Relaxed structures from a DFT study of SiC adsorbed on Rh(111)

They can include metastable forms and reference structures, such as a clean host or a free molecule. Learned potentials proposed many of the starting structures, and made any amorphous part.

A slab (CRh64Si), relaxed in rev-vdW-DF2 with the first 32 atoms held:
66
Lattice="10.7803 0 0 -5.3901 9.336 0 0 0 22.5" pbc="T T F"
Rh 0 1.556 6
Rh 2.695 1.556 6
Rh 5.39 1.556 6
Rh 8.085 1.556 6
Rh -1.347 3.89 6
Rh 1.347 3.89 6
Rh 4.043 3.89 6
Rh 6.738 3.89 6
Rh -2.695 6.224 6
Rh 0 6.224 6
Rh 2.695 6.224 6
Rh 5.39 6.224 6
Rh -4.043 8.558 6
Rh -1.348 8.558 6
Rh 1.348 8.558 6
Rh 4.043 8.558 6
Rh 1.347 0.778 8.2
Rh 4.043 0.778 8.2
Rh 6.738 0.778 8.2
Rh 9.433 0.778 8.2
Rh 0 3.112 8.2
Rh 2.695 3.112 8.2
Rh 5.39 3.112 8.2
Rh 8.085 3.112 8.2
Rh -1.347 5.446 8.2
Rh 1.347 5.446 8.2
Rh 4.043 5.446 8.2
Rh 6.738 5.446 8.2
Rh -2.695 7.78 8.2
Rh 0 7.78 8.2
Rh 2.695 7.78 8.2
Rh 5.39 7.78 8.2
Rh 9.428 2.337 10.347
Rh 2.685 0.002 10.366
Rh 5.392 0 10.367
Rh 8.095 0.008 10.385
Rh 10.764 0.009 10.38
Rh 1.343 2.342 10.36
Rh 4.039 2.336 10.367
Rh 6.735 2.341 10.358
Rh -0.007 4.659 10.379
Rh 2.687 4.672 10.36
Rh 5.39 4.67 10.359
Rh 8.086 4.66 10.376
Rh -1.352 7 10.366
Rh 1.341 7.008 10.367
Rh 4.038 6.999 10.352
Rh 6.732 7.006 10.371
Rh 2.701 1.562 12.534
Rh 5.374 1.56 12.534
Rh 1.382 3.911 12.528
Rh 4.034 3.897 12.528
Rh 6.685 3.916 12.525
Rh -2.701 6.23 12.54
Rh -0.006 6.23 12.536
Rh 2.687 6.229 12.524
Rh 5.381 6.229 12.527
Rh 1.316 8.548 12.549
Rh -1.353 8.562 12.529
Rh 0.069 1.535 12.602
Rh 8.011 1.545 12.603
Rh -1.356 3.949 12.644
Rh -4.021 8.542 12.551
Rh 4.04 8.511 12.606
C -1.347 2.373 13.712
Si 9.418 0.6 14.48

A slab (CRh64Si), relaxed in rev-vdW-DF2 with the first 32 atoms held:
66
Lattice="10.7803 0 0 -5.3901 9.336 0 0 0 22.5" pbc="T T F"
Rh 0 1.556 6
Rh 2.695 1.556 6
Rh 5.39 1.556 6
Rh 8.085 1.556 6
Rh -1.347 3.89 6
Rh 1.347 3.89 6
Rh 4.043 3.89 6
Rh 6.738 3.89 6
Rh -2.695 6.224 6
Rh 0 6.224 6
Rh 2.695 6.224 6
Rh 5.39 6.224 6
Rh -4.043 8.558 6
Rh -1.348 8.558 6
Rh 1.348 8.558 6
Rh 4.043 8.558 6
Rh 1.347 0.778 8.2
Rh 4.043 0.778 8.2
Rh 6.738 0.778 8.2
Rh 9.433 0.778 8.2
Rh 0 3.112 8.2
Rh 2.695 3.112 8.2
Rh 5.39 3.112 8.2
Rh 8.085 3.112 8.2
Rh -1.347 5.446 8.2
Rh 1.347 5.446 8.2
Rh 4.043 5.446 8.2
Rh 6.738 5.446 8.2
Rh -2.695 7.78 8.2
Rh 0 7.78 8.2
Rh 2.695 7.78 8.2
Rh 5.39 7.78 8.2
Rh 5.384 0.004 10.365
Rh 8.084 0.002 10.366
Rh 1.342 2.336 10.36
Rh 4.042 2.341 10.365
Rh 6.734 2.343 10.367
Rh 9.424 2.339 10.366
Rh -0.009 4.677 10.362
Rh 2.696 4.675 10.361
Rh 5.395 4.671 10.369
Rh 8.073 4.668 10.363
Rh -1.359 7.007 10.367
Rh 1.343 7.011 10.366
Rh 4.044 7.006 10.366
Rh 6.733 7.002 10.362
Rh -2.7 9.332 10.372
Rh 5.387 9.334 10.367
Rh -0.008 1.567 12.527
Rh 2.696 1.567 12.528
Rh 5.388 1.575 12.526
Rh 8.075 1.575 12.534
Rh -1.306 3.872 12.533
Rh 1.343 3.9 12.524
Rh 3.99 3.877 12.531
Rh -0.001 6.232 12.533
Rh 2.683 6.231 12.531
Rh -1.339 8.568 12.534
Rh 1.338 8.57 12.53
Rh 4.016 8.575 12.535
Rh -2.632 6.228 12.632
Rh 5.315 6.244 12.64
Rh -4.055 8.634 12.605
Rh 6.738 3.868 12.671
C 6.72 5.411 13.789
Si -4.024 7.204 14.462
